Relaxed crystal structures

CrTeSe4 (P2/m), relaxed in r2SCAN+rVV10:
{"group": "P2/m", "cell": {"a": 5.856, "b": 3.732, "c": 6.569, "beta": 91.85}, "sites": [["Cr", "1a", 0, 0, 0], ["Te", "1f", 0, 0.5, 0.5], ["Se", "2m", 0.2635, 0, 0.3108], ["Se", "2n", 0.2446, 0.5, 0.8597]]}

CrTeSe4 (P2/c), relaxed in r2SCAN+rVV10:
{"group": "P2/c", "cell": {"a": 5.901, "b": 7.548, "c": 6.475, "beta": 88.54}, "sites": [["Cr", "2e", 0, 0.121, 0.25], ["Te", "2e", 0, 0.632, 0.25], ["Se", "4g", 0.2453, 0.108, 0.5675], ["Se", "4g", 0.2594, 0.6463, 0.5948]]}

CrTeSe4 (P2/m), relaxed in vdW-DF-cx:
{"group": "P2/m", "cell": {"a": 5.519, "b": 3.728, "c": 6.659, "beta": 92.11}, "sites": [["Cr", "1a", 0, 0, 0], ["Te", "1f", 0, 0.5, 0.5], ["Se", "2m", 0.2778, 0, 0.304], ["Se", "2n", 0.2566, 0.5, 0.8655]]}
